Relaxed point defects in Zn2SnO4 (P4122)

Each is one defect in a periodic cell, named by the atoms that it adds and removes. Nearby atoms may have rearranged, and its site needn't be the most stable one. Unless it was free, the lattice is the bulk crystal's, which may come from another functional.

O in place of one Zn atom (O65Sn16Zn31, charge -4), loosely relaxed in r2SCAN:
112
Lattice="6.1333 6.1333 -8.6156 6.1333 -6.1333 -8.6156 -6.1333 6.1333 -8.6156" pbc="T T T"
Zn 4.869 6.221 -23.773
O 4.546 3.181 -21.624
O 4.549 6.022 -21.618
O 7.671 3.166 -21.451
Zn 6.09 4.733 -21.511
O 2.868 4.636 -19.494
Sn 7.503 3.015 -19.362
O 6.112 4.511 -19.412
O 8.998 1.508 -19.32
O 2.866 1.552 -19.301
O 2.965 7.727 -19.333
Zn 4.397 4.402 -18.223
O 2.425 3.253 -17.368
O 7.514 2.788 -17.329
O 1.554 6.253 -17.319
Sn 3.077 7.546 -17.265
O 1.602 9.071 -17.328
O 4.6 -0.037 -17.158
Zn 6.149 1.265 -17.208
Sn 9.177 1.347 -17.222
Sn 3.115 1.38 -17.245
O 0.046 3.661 -17.238
O 4.553 6.138 -17.181
O 10.603 -0.039 -17.148
O 4.813 2.774 -17.104
Zn 7.804 4.427 -16.206
Zn 1.488 4.574 -16.206
Sn -1.211 3.146 -15.443
O 9.411 1.548 -15.168
O 3.18 7.67 -15.177
Zn 4.751 -0.036 -15.051
O 3.261 1.52 -15.144
Sn 4.76 3.014 -15.08
Zn 4.769 6.066 -15.088
O -0.069 7.732 -15.127
Sn -1.462 9.219 -15.077
O 6.107 1.484 -15.034
O -0.023 1.6 -15.006
O 3.261 4.528 -14.979
O 6.133 4.527 -15.03
Zn -1.385 6.161 -15.022
O -0.065 10.692 -15.022
O -0.005 4.698 -14.858
Zn 1.596 1.522 -14.011
Zn 7.807 1.554 -14.037
Zn 1.533 7.649 -13.983
O -1.548 3.198 -13.088
O 4.493 -2.985 -13.023
Zn 6.169 -1.445 -12.978
O 4.529 -0.101 -12.987
O 4.591 3.168 -13.001
Sn -3.027 4.646 -12.966
O 4.571 6.044 -12.969
Sn 3.042 -1.485 -12.906
Sn 9.162 -1.486 -12.909
O 1.551 -0.102 -12.87
O 7.71 -0.054 -12.933
Zn -0.036 4.689 -12.881
Sn 3.087 4.65 -12.934
Zn 6.167 4.755 -12.934
O 1.593 6.028 -12.865
O -1.576 6.078 -12.935
O 7.682 -2.93 -12.775
O 1.635 3.147 -12.824
O 7.724 3.187 -12.847
Zn -1.534 1.565 -11.981
Zn 4.595 1.509 -11.859
Zn -1.657 7.685 -11.816
Zn 4.543 7.67 -11.814
O 6.134 -1.422 -11.008
O 6.18 -4.522 -10.851
O 2.859 -1.608 -10.861
O -3.152 4.504 -10.884
O 2.943 4.5 -10.862
Zn 1.34 -0.083 -10.755
Zn 7.525 0.039 -10.848
Sn 1.459 3.007 -10.78
Sn 7.6 3.09 -10.777
O 0.077 4.499 -10.816
O 6.205 4.566 -10.829
Zn 1.372 6.099 -10.796
O 0.028 7.617 -10.792
O 0.063 1.521 -10.736
O 2.946 1.53 -10.671
O 6.205 1.605 -10.729
Sn 7.352 -2.964 -10.399
Zn -1.564 4.523 -9.705
Zn 4.593 4.585 -9.686
Zn 4.686 -1.571 -9.64
O 1.569 0.003 -8.663
O 1.56 2.869 -8.706
O -4.459 6.135 -8.698
O 1.535 6.093 -8.686
Zn -0.003 1.296 -8.615
Sn 3.054 1.399 -8.59
Zn 6.131 1.401 -8.622
O 3.831 -2.962 -8.534
O 4.579 0.1 -8.54
O -1.559 2.874 -8.528
O 4.538 2.916 -8.529
Zn -4.591 4.61 -7.557
Zn 1.562 4.516 -7.53
O -0.069 1.525 -6.497
O 3.175 1.581 -6.525
Sn -1.464 3.011 -6.454
O 3.258 -1.528 -6.391
O -2.948 4.505 -6.369
O -0.081 4.502 -6.422
O 3.151 4.488 -6.365
Zn 1.537 1.573 -5.261
O 1.591 -0.11 -4.25
Zn 1.285 0.095 -2.081

O in place of one Zn atom (O65Sn16Zn31, charge +1, atomic moments summing to 0.9 μB), loosely relaxed in r2SCAN:
112
Lattice="6.1333 6.1333 -8.6156 6.1333 -6.1333 -8.6156 -6.1333 6.1333 -8.6156" pbc="T T T"
O 6.041 4.576 -23.563
Zn 4.763 6.178 -23.496
O 4.527 3.185 -21.585
Sn 3.039 4.677 -21.496
Zn 6.118 4.737 -21.469
O 4.546 6.043 -21.482
O 7.705 3.19 -21.438
Sn 7.552 3.067 -19.374
O 2.883 4.538 -19.44
O 6.185 4.565 -19.408
O 2.855 1.527 -19.278
O 6.194 1.545 -19.296
O 9.092 1.579 -19.29
O 2.938 7.73 -19.311
Zn 4.548 4.59 -18.307
O 7.839 0.076 -17.273
O 7.701 2.935 -17.311
O 1.613 2.986 -17.323
O 1.563 6.226 -17.299
O 1.572 9.086 -17.343
O 11.065 -0.014 -17.185
O 4.43 0.076 -17.193
O 0.002 0.785 -17.231
Zn 6.136 1.345 -17.232
Sn 3.032 1.545 -17.232
Sn 9.241 1.543 -17.237
O 4.571 2.937 -17.154
O 4.562 6.21 -17.186
Sn 3.069 7.585 -17.245
Zn 1.587 4.608 -16.175
Zn 1.496 10.516 -16.01
O 6.075 1.545 -15.169
O 9.415 1.528 -15.189
O 3.179 1.579 -15.179
O 3.19 7.737 -15.178
O 6.05 -1.534 -15.058
Zn 4.706 0.011 -15.091
Sn -1.334 3.072 -15.112
Sn 4.719 3.068 -15.09
O 6.088 4.565 -15.058
Zn -1.353 6.14 -15.078
Zn 4.761 6.14 -15.103
O -0.056 7.733 -15.128
O 3.164 -1.565 -14.999
O 9.362 -1.532 -14.973
O -0.009 4.599 -15.02
O 3.223 4.554 -15.01
Sn -1.46 9.203 -15.038
O -0.064 1.529 -14.89
Zn 7.71 1.536 -14.039
Zn 1.559 7.678 -13.996
Zn 1.603 1.562 -13.924
O 4.539 -2.907 -13.041
O 4.548 -0.055 -12.998
O -1.547 3.219 -13.015
O 4.566 3.19 -13.027
Zn 6.151 4.736 -12.997
O -1.557 6.08 -12.975
O 4.574 6.06 -13.02
Sn 3.058 -1.439 -12.908
Zn 6.126 -1.361 -12.941
O 7.694 -0.052 -12.875
O 7.743 3.185 -12.881
Sn 3.08 4.694 -12.943
Zn 0.01 4.771 -12.908
O 1.589 6.077 -12.853
O 7.683 -2.914 -12.833
O 1.563 -0.074 -12.832
O 1.598 3.227 -12.81
Zn 4.579 1.545 -11.854
Zn 4.535 7.695 -11.928
Zn -1.536 1.59 -11.842
Zn -1.572 7.67 -11.813
O -3.226 4.602 -10.876
O 2.973 4.569 -10.852
O 6.228 4.575 -10.903
O 2.915 -1.58 -10.84
O 6.146 -1.534 -10.829
Zn 7.491 0.007 -10.771
Sn 7.596 3.069 -10.812
O 0.086 4.599 -10.792
Zn 1.43 6.145 -10.759
Sn 7.47 -3.061 -10.737
Zn 1.38 0.008 -10.748
O 0.075 1.586 -10.702
O 2.948 1.604 -10.672
O 6.193 1.598 -10.72
Sn 1.448 3.086 -10.748
Zn 4.639 4.388 -9.836
Zn 4.55 -1.526 -9.674
Zn -1.57 4.587 -9.717
O 1.576 0.076 -8.664
O 1.595 2.952 -8.686
O -4.942 6.118 -8.672
O 4.574 0.092 -8.55
Zn 0.003 1.386 -8.616
Zn 6.135 1.399 -8.616
Sn 3.069 1.452 -8.605
O 4.524 -3.146 -8.526
O -1.591 2.952 -8.548
O 4.565 2.953 -8.507
Zn 1.592 -1.544 -7.544
Zn 1.572 4.588 -7.517
O -0.069 1.587 -6.531
O 3.2 1.596 -6.539
Sn -1.443 3.085 -6.486
O 3.254 -1.595 -6.409
Zn 1.543 1.59 -5.393
Sn 3.098 -1.456 -4.354
O 1.59 -0.089 -4.367
Zn 1.372 0.044 -2.354
O 0.067 1.529 -2.343

O in place of one Zn atom (O65Sn16Zn31, charge -1, atomic moments summing to 0.9 μB), loosely relaxed in r2SCAN:
112
Lattice="6.1333 6.1333 -8.6156 6.1333 -6.1333 -8.6156 -6.1333 6.1333 -8.6156" pbc="T T T"
O 4.533 3.194 -21.64
Zn 6.108 4.787 -21.58
O 4.523 6.054 -21.627
O 7.708 3.197 -21.489
Zn 4.564 7.695 -20.533
O 2.909 4.563 -19.492
O 6.171 4.566 -19.479
O 6.186 1.559 -19.395
O 9.042 1.571 -19.378
Sn 7.544 3.063 -19.422
O 2.911 1.572 -19.325
O 2.934 7.708 -19.318
Zn 4.538 4.559 -18.333
O 7.715 2.92 -17.369
O 1.77 3.055 -17.371
Sn 3.043 1.446 -17.256
Zn 6.16 1.396 -17.269
Sn 9.277 1.425 -17.322
O 1.56 6.198 -17.276
O 1.569 9.047 -17.321
O 10.609 -0.04 -17.163
O 4.596 0.089 -17.214
O 4.619 2.923 -17.176
O 4.56 6.193 -17.201
Sn 3.059 7.565 -17.249
Zn 1.555 4.55 -16.163
Zn 7.682 4.565 -16.222
Zn 1.541 10.715 -16.157
O 0.858 1.503 -15.43
Zn 10.746 -0.109 -15.205
O 3.378 1.559 -15.177
O 6.138 1.584 -15.151
O 9.307 1.585 -15.214
O 3.208 7.716 -15.179
Zn 4.814 0.011 -15.123
Sn 4.773 3.089 -15.118
O -0.093 4.529 -15.055
Zn -1.401 6.143 -15.081
Zn 4.747 6.143 -15.102
O -0.066 7.679 -15.132
Sn -1.447 9.167 -15.079
O 3.205 -1.584 -15.004
O 3.223 4.536 -15.011
O 6.1 4.605 -15.045
O -0.086 10.681 -15.029
O -0.336 1.485 -14.779
Zn 7.72 1.565 -14.002
Zn 1.561 7.679 -14.012
Zn 2.009 1.511 -13.784
O -1.629 3.227 -13.067
O 4.566 -2.924 -13.048
O 4.55 -0.054 -12.992
O 4.566 3.192 -13.034
Zn -0.029 4.725 -12.967
Sn 3.078 4.688 -12.953
O -1.575 6.077 -12.996
O 4.556 6.065 -13.019
Sn 3.083 -1.47 -12.938
Sn 9.17 -1.45 -12.923
Zn 6.133 -1.368 -12.928
O 7.689 -0.052 -12.886
O 1.608 3.177 -12.858
Zn 6.135 4.773 -12.923
O 1.551 6.033 -12.922
O 7.687 -2.91 -12.842
O 1.589 -0.095 -12.843
O 7.7 3.214 -12.843
Zn -1.601 7.694 -11.851
Zn 4.57 7.691 -11.903
Zn 4.613 1.559 -11.849
O 2.92 -1.592 -10.878
O -3.207 4.533 -10.855
O 2.919 4.545 -10.89
O 0.043 4.551 -10.87
O 6.181 -1.544 -10.84
Zn 1.366 -0.02 -10.774
Zn 7.533 -0.022 -10.769
O 0.053 1.567 -10.763
Sn 1.427 3.069 -10.787
Sn 7.572 3.067 -10.774
O 6.162 4.53 -10.834
Zn 1.359 6.131 -10.815
Sn 7.511 -3.094 -10.741
O 2.932 1.585 -10.706
O 6.209 1.555 -10.72
Zn 4.571 -1.552 -9.72
Zn -1.575 4.604 -9.704
Zn 4.554 4.565 -9.692
O 1.547 0.07 -8.708
Zn -0.023 1.385 -8.65
O 1.569 2.932 -8.725
O -4.461 6.117 -8.684
O 1.572 6.213 -8.733
O 4.452 -3.122 -8.556
O 4.55 0.06 -8.568
Sn 3.055 1.432 -8.628
Zn 6.129 1.364 -8.623
O -1.583 2.931 -8.559
O 4.549 2.902 -8.534
Zn 1.563 4.612 -7.595
Sn 4.562 -2.992 -6.554
O 3.174 1.572 -6.554
O -0.062 1.577 -6.543
Sn -1.429 3.081 -6.497
O 3.134 -1.51 -6.376
O 3.167 4.511 -6.384
O -0.049 4.575 -6.441
Zn 1.526 1.565 -5.348
Sn 3.031 -1.392 -4.286
O 1.534 -0.049 -4.235
O 0.033 1.588 -2.261
Zn 1.183 0.041 -2.004

O in place of one Zn atom (O65Sn16Zn31, charge -3, atomic moments summing to 0.9 μB), loosely relaxed in r2SCAN:
112
Lattice="6.1333 6.1333 -8.6156 6.1333 -6.1333 -8.6156 -6.1333 6.1333 -8.6156" pbc="T T T"
Zn 4.885 6.181 -23.79
O 4.556 3.181 -21.625
O 4.564 6.027 -21.613
Zn 6.113 4.736 -21.527
O 7.695 3.175 -21.448
O 2.902 4.602 -19.492
Sn 7.543 3.029 -19.365
O 6.16 4.531 -19.424
O 9.03 1.527 -19.317
O 2.881 1.558 -19.298
O 2.953 7.707 -19.32
Zn 4.484 4.462 -18.28
O 7.581 2.827 -17.321
O 2.239 3.206 -17.348
O 0.049 3.443 -17.268
O 1.549 6.217 -17.304
Sn 3.072 7.537 -17.251
O 1.59 9.046 -17.321
O 4.6 -0.001 -17.168
Zn 6.141 1.326 -17.226
Sn 3.077 1.369 -17.238
Sn 9.205 1.367 -17.231
O 4.557 6.146 -17.183
O 10.612 -0.038 -17.15
O 4.722 2.822 -17.139
Zn 7.763 4.465 -16.173
Zn 1.455 4.57 -16.179
Sn -1.316 3.088 -15.254
O 3.24 1.529 -15.15
O 9.386 1.554 -15.168
O 3.186 7.679 -15.173
Zn 4.76 -0.023 -15.068
O 6.092 1.517 -15.072
Sn 4.726 3.029 -15.097
Zn 4.756 6.086 -15.086
O -0.07 7.704 -15.121
Sn -1.454 9.2 -15.074
O -0.049 1.582 -14.957
O 3.231 4.532 -14.984
O 6.102 4.536 -15.033
Zn -1.407 6.145 -15.029
O -0.052 10.668 -15.018
O -0.043 4.654 -14.89
Zn 1.589 1.531 -13.993
Zn 7.768 1.558 -14.03
Zn 1.54 7.66 -13.984
O -1.569 3.204 -13.054
O 4.518 -2.966 -13.031
Zn 6.17 -1.408 -12.975
O 4.548 -0.087 -12.993
O 4.572 3.176 -13.015
O 4.563 6.039 -12.986
Sn 3.062 -1.471 -12.913
Sn 9.187 -1.473 -12.919
O 1.568 -0.097 -12.861
O 7.722 -0.054 -12.922
Sn -3.053 4.664 -12.933
Zn -0.032 4.723 -12.88
Sn 3.072 4.661 -12.933
Zn 6.154 4.746 -12.932
O 1.582 6.042 -12.861
O -1.583 6.076 -12.933
O 7.702 -2.926 -12.793
O 1.613 3.166 -12.82
O 7.713 3.184 -12.84
Zn 4.595 1.526 -11.864
Zn -1.54 1.554 -11.948
Zn 4.547 7.668 -11.857
Zn -1.632 7.689 -11.818
O 6.169 -1.461 -10.979
O 2.904 -1.603 -10.861
O -3.167 4.499 -10.864
O 2.935 4.514 -10.859
Zn 1.368 -0.053 -10.76
Zn 7.54 0.02 -10.827
Sn 1.451 3.023 -10.772
Sn 7.589 3.072 -10.774
O 0.07 4.519 -10.812
O 6.189 4.54 -10.832
Zn 1.373 6.11 -10.782
O 0.045 7.649 -10.772
O 0.062 1.532 -10.73
O 2.946 1.542 -10.677
O 6.204 1.578 -10.728
Sn 7.435 -3.032 -10.569
Zn 4.688 -1.56 -9.678
Zn -1.566 4.538 -9.693
Zn 4.585 4.576 -9.685
O 1.571 0.01 -8.662
O 1.568 2.88 -8.703
O -4.474 6.107 -8.697
O 1.541 6.135 -8.681
Zn -0.001 1.312 -8.616
Sn 3.059 1.398 -8.6
Zn 6.133 1.387 -8.618
O 3.981 -2.963 -8.508
O 4.582 0.078 -8.546
O -1.566 2.881 -8.531
O 4.544 2.904 -8.528
Zn 1.568 4.538 -7.542
Zn -4.582 4.585 -7.548
O -0.063 1.534 -6.503
O 3.182 1.567 -6.531
Sn -1.451 3.025 -6.463
O 3.226 -1.545 -6.362
O -2.934 4.516 -6.373
O -0.069 4.52 -6.423
O 3.17 4.493 -6.372
Zn 1.539 1.562 -5.283
O 1.573 -0.103 -4.243
O 0.056 1.583 -2.29
Zn 1.255 0.055 -2.06

O in place of one Sn atom (O65Sn15Zn32, charge -2), loosely relaxed in r2SCAN:
112
Lattice="6.1333 6.1333 -8.6156 6.1333 -6.1333 -8.6156 -6.1333 6.1333 -8.6156" pbc="T T T"
Zn 4.757 6.146 -23.711
O 4.578 3.24 -21.659
O 4.568 6.078 -21.614
Zn 6.129 4.755 -21.537
O 7.706 3.193 -21.435
Zn 4.563 7.681 -20.471
O 2.966 4.596 -19.478
Sn 7.55 3.066 -19.364
O 6.198 4.579 -19.448
O 6.17 1.56 -19.348
O 9.049 1.57 -19.296
Sn 1.545 3.031 -19.298
O 2.928 7.715 -19.301
Zn 4.585 4.546 -18.27
O 7.625 0.101 -17.286
Zn 5.932 1.455 -17.273
O 7.727 2.944 -17.32
O 1.415 2.993 -17.303
O 1.554 6.208 -17.285
O 1.578 9.051 -17.328
O 10.745 0.109 -17.185
O 3.044 0.691 -17.158
Sn 9.177 1.437 -17.228
Zn 0.106 1.495 -17.229
O 4.574 6.217 -17.174
Sn 3.062 7.559 -17.231
O 4.697 3.01 -17.149
Zn 1.547 4.536 -16.188
Zn 7.623 4.56 -16.146
Zn 1.599 10.617 -16.084
O 6.054 1.548 -15.174
O 9.336 1.566 -15.165
Sn 4.601 3.043 -15.153
O 3.192 7.723 -15.162
O -0.051 1.555 -15.133
Sn -1.431 3.062 -15.1
Zn -1.369 6.139 -15.091
Zn 4.762 6.127 -15.067
O -0.061 7.723 -15.141
Sn -1.445 9.219 -15.095
O -0.054 10.71 -15.054
O 9.326 -1.555 -15.021
O 6.009 -1.514 -15.044
Zn 4.633 0.086 -14.995
O -0.075 4.573 -15.021
O 3.165 4.601 -14.98
O 6.029 4.553 -15.013
O 3.188 -1.601 -14.927
O 3.32 1.567 -14.719
Zn 7.639 1.549 -14.043
Zn 1.574 1.561 -14.008
Zn 1.556 7.685 -13.992
O 4.543 -2.952 -12.991
O -1.583 3.185 -13.032
O 4.594 3.292 -12.963
O -1.566 6.046 -13.017
O 4.544 6.106 -12.967
O 7.678 -2.861 -12.869
Sn 3.071 -1.445 -12.867
Zn 6.152 -1.416 -12.896
Sn 9.19 -1.427 -12.929
O 4.602 -0.124 -12.859
O 7.708 -0.037 -12.876
O 7.709 3.176 -12.859
Sn 3.066 4.709 -12.917
Zn 6.105 4.742 -12.934
Zn -0.004 4.751 -12.929
O 1.554 6.081 -12.853
O 1.554 -0.08 -12.839
O 1.544 3.241 -12.808
Zn 4.562 1.596 -11.914
Zn -1.588 7.69 -11.863
O -3.301 7.682 -11.072
O -3.186 4.514 -10.928
O 2.93 -1.59 -10.813
O 6.237 -1.597 -10.824
Zn 1.36 0.01 -10.762
Zn 7.495 -0.016 -10.776
Sn 1.433 3.083 -10.756
Sn 7.565 3.071 -10.793
O 0.041 4.575 -10.797
O 2.924 4.579 -10.828
O 6.252 4.621 -10.788
Zn 1.36 6.147 -10.759
O 6.211 -4.591 -10.684
O 0.047 1.588 -10.709
O 2.921 1.593 -10.687
O 6.183 1.582 -10.73
Zn -1.61 4.496 -9.757
Zn 4.633 -1.574 -9.703
Zn 4.607 4.623 -9.703
O 1.557 0.072 -8.662
O 1.571 2.946 -8.689
O -4.269 5.99 -8.744
O 4.565 0.072 -8.572
Zn -0.004 1.394 -8.597
Sn 3.06 1.441 -8.62
Zn 6.129 1.388 -8.635
O 4.522 -3.197 -8.532
O -1.592 2.927 -8.521
O 4.549 2.947 -8.546
O -1.808 6.046 -8.527
Zn 1.506 4.619 -7.532
O 3.204 1.592 -6.551
O -0.057 1.588 -6.501
O 3.193 -1.595 -6.42
Sn -1.441 3.075 -6.442
Zn 1.566 1.592 -5.325
Sn 3.05 -1.454 -4.367
O 1.533 -0.117 -4.361
Zn -1.523 1.558 -3.184
Zn 1.511 0.076 -2.217

O in place of one Sn atom (O65Sn15Zn32, charge -4), loosely relaxed in r2SCAN:
112
Lattice="6.1333 6.1333 -8.6156 6.1333 -6.1333 -8.6156 -6.1333 6.1333 -8.6156" pbc="T T T"
Zn 4.752 6.144 -23.711
O 6.104 4.572 -23.611
O 4.591 3.228 -21.611
O 4.587 6.098 -21.572
Zn 6.139 4.769 -21.522
O 7.715 3.231 -21.42
O 2.979 4.615 -19.464
O 6.213 1.586 -19.374
Sn 7.579 3.083 -19.358
O 6.222 4.599 -19.43
O 9.106 1.633 -19.326
Sn 1.556 3.039 -19.293
O 2.93 7.731 -19.298
Zn 4.595 4.541 -18.275
Zn 6 1.444 -17.269
Sn 9.299 1.489 -17.264
O 7.78 2.965 -17.32
O 1.422 3.054 -17.298
O 1.557 6.23 -17.274
O 1.556 9.035 -17.346
O 10.841 0.145 -17.191
O 4.756 3.01 -17.158
O 4.566 6.217 -17.189
Sn 3.069 7.581 -17.222
Zn 0.273 1.456 -17.143
Zn 1.56 4.572 -16.167
Zn 7.636 4.58 -16.162
Zn 1.577 10.582 -16.101
Zn 4.187 0.061 -15.549
O 9.37 1.609 -15.181
Sn 4.636 3.005 -15.158
O -0.051 1.577 -15.082
O 6.067 1.566 -15.148
Sn -1.41 3.089 -15.096
Zn 4.748 6.095 -15.092
Zn -1.391 6.171 -15.086
O -0.071 7.746 -15.127
O 3.167 7.708 -15.144
Sn -1.457 9.251 -15.062
O 9.407 -1.508 -14.973
O -0.068 4.616 -15.003
O 3.191 4.596 -14.991
O 6.047 4.553 -15.019
O 3.177 -1.649 -14.893
O 3.217 1.599 -14.927
Zn 7.649 1.544 -14.079
Zn 1.583 1.569 -13.97
Zn 1.545 7.728 -13.966
O -1.589 3.216 -13.039
O 4.561 3.251 -13.009
Zn 6.11 4.738 -12.961
O -1.586 6.084 -13.014
O 4.555 6.093 -12.975
O 4.51 -2.97 -12.948
Sn 3.106 -1.418 -12.857
Sn 9.201 -1.417 -12.928
Zn 6.151 -1.306 -12.908
O 7.746 -0.002 -12.855
O 7.716 3.183 -12.884
Sn 3.073 4.708 -12.928
Zn -0.011 4.797 -12.917
O 1.575 6.098 -12.864
O 7.746 -2.891 -12.8
O 1.574 -0.059 -12.826
O 4.575 -0.074 -12.837
O 1.563 3.241 -12.832
Zn -1.577 1.585 -11.859
Zn 4.56 1.602 -11.894
Zn -1.601 7.705 -11.812
O -3.209 4.509 -10.955
O 0.03 4.591 -10.873
O 2.951 4.569 -10.856
O 6.195 4.576 -10.881
O -3.255 7.668 -10.893
O 6.248 -1.563 -10.84
O 2.936 -1.547 -10.797
Zn 1.377 0.032 -10.75
Zn 7.53 -0.005 -10.764
Sn 1.406 3.118 -10.776
Sn 7.554 3.077 -10.815
Zn 1.371 6.157 -10.757
O 6.228 -4.557 -10.7
O 0.046 1.595 -10.726
O 2.91 1.632 -10.671
O 6.186 1.578 -10.728
Zn 4.65 -1.515 -9.711
Zn -1.739 4.701 -9.652
Zn 4.616 4.659 -9.692
O -4.736 5.94 -8.783
O 1.748 6.244 -8.77
O 1.558 0.114 -8.653
O 1.517 2.987 -8.714
O 4.549 0.126 -8.567
Zn -0.022 1.432 -8.606
Zn 6.127 1.416 -8.627
Sn 3.04 1.513 -8.604
O -3.215 5.833 -8.575
O 4.571 -3.121 -8.526
O -1.603 2.918 -8.482
O 4.552 2.981 -8.529
O -0.768 5.742 -8.4
Zn 1 4.796 -7.772
O -0.079 1.52 -6.496
O 3.187 1.622 -6.543
O 3.203 -1.559 -6.422
Sn -1.439 3.038 -6.386
O 0.005 4.392 -6.211
Zn 1.531 1.635 -5.335
Sn 3.043 -1.43 -4.371
O 1.537 -0.08 -4.348
Zn -1.485 1.554 -3.195
Zn 1.498 0.081 -2.201

O in place of one Sn atom (O65Sn15Zn32, charge -1, atomic moments summing to 0.9 μB), loosely relaxed in r2SCAN:
112
Lattice="6.1333 6.1333 -8.6156 6.1333 -6.1333 -8.6156 -6.1333 6.1333 -8.6156" pbc="T T T"
Zn 4.749 6.157 -23.704
O 4.569 3.235 -21.652
O 4.566 6.076 -21.613
Zn 6.132 4.766 -21.537
O 7.716 3.195 -21.449
Zn 4.565 7.674 -20.47
O 2.965 4.59 -19.473
O 6.206 4.583 -19.458
Sn 7.559 3.071 -19.381
O 6.176 1.566 -19.347
O 9.054 1.574 -19.297
Sn 1.546 3.039 -19.281
O 2.927 7.725 -19.299
Zn 4.597 4.55 -18.279
O 7.625 0.11 -17.283
Zn 6.022 1.527 -17.258
O 7.734 2.949 -17.327
O 1.411 2.993 -17.289
O 1.549 6.208 -17.287
O 1.587 9.058 -17.322
O 10.752 0.114 -17.181
O 3.063 0.684 -17.223
Sn 9.186 1.438 -17.228
Zn 0.072 1.543 -17.219
O 4.711 3.001 -17.171
O 4.575 6.211 -17.173
Sn 3.061 7.545 -17.232
Zn 1.534 4.543 -16.184
Zn 7.627 4.567 -16.148
Zn 1.601 10.556 -16.044
O 6.049 1.557 -15.167
O 9.328 1.576 -15.161
Sn 4.584 3.038 -15.179
O 3.196 7.726 -15.163
O 6.016 -1.513 -15.052
O -0.057 1.564 -15.126
Sn -1.438 3.071 -15.084
Zn -1.378 6.147 -15.082
Zn 4.762 6.119 -15.072
O -0.059 7.725 -15.137
Sn -1.445 9.218 -15.093
O -0.056 10.717 -15.055
O 9.328 -1.561 -15.01
O 6.022 4.538 -15.02
O -0.083 4.581 -15.009
O 3.161 4.586 -14.987
O 3.204 -1.596 -14.935
Zn 4.696 0.079 -14.935
O 3.282 1.51 -14.901
Zn 1.583 1.562 -14.018
Zn 7.644 1.556 -14.029
Zn 1.557 7.675 -13.991
O 4.555 -2.945 -12.994
O -1.593 3.192 -13.016
O 4.559 3.243 -13.008
Zn 6.103 4.706 -12.96
O -1.574 6.061 -12.999
O 4.558 6.088 -12.967
Sn 3.073 -1.442 -12.87
Zn 6.156 -1.433 -12.88
Sn 9.188 -1.424 -12.922
O 1.566 -0.07 -12.851
O 4.598 -0.106 -12.871
O 7.696 -0.045 -12.875
Sn 3.066 4.706 -12.921
Zn -0.006 4.762 -12.928
O 1.557 6.075 -12.852
O 7.699 -2.892 -12.837
O 1.553 3.23 -12.818
O 7.7 3.19 -12.849
Zn 4.559 1.596 -11.878
Zn -1.598 7.7 -11.844
O -3.209 4.534 -10.91
O -3.285 7.647 -10.943
O 2.937 -1.589 -10.823
O 6.235 -1.597 -10.821
Zn 1.368 0.011 -10.765
Zn 7.492 -0.013 -10.773
Sn 1.434 3.082 -10.762
Sn 7.556 3.071 -10.783
O 0.043 4.578 -10.797
O 2.926 4.572 -10.836
O 6.246 4.625 -10.786
Zn 1.367 6.153 -10.761
O 6.21 -4.577 -10.682
O 0.049 1.588 -10.712
O 2.919 1.592 -10.682
O 6.18 1.584 -10.72
Zn -1.609 4.431 -9.793
Zn 4.627 -1.565 -9.696
Zn 4.597 4.622 -9.688
O 1.559 0.072 -8.664
O 1.572 2.945 -8.694
O -4.223 6.034 -8.69
O 4.564 0.072 -8.565
Zn -0.002 1.384 -8.609
Sn 3.061 1.441 -8.616
Zn 6.126 1.382 -8.623
O 4.516 -3.187 -8.522
O -1.597 2.925 -8.521
O 4.549 2.946 -8.542
O -1.88 6.053 -8.549
Zn 1.522 4.616 -7.545
O -0.059 1.582 -6.51
O 3.202 1.594 -6.549
O 3.185 -1.589 -6.408
Sn -1.433 3.071 -6.445
Zn 1.561 1.595 -5.353
Sn 3.052 -1.443 -4.359
O 1.529 -0.104 -4.356
Zn -1.528 1.557 -3.194
Zn 1.44 0.081 -2.291
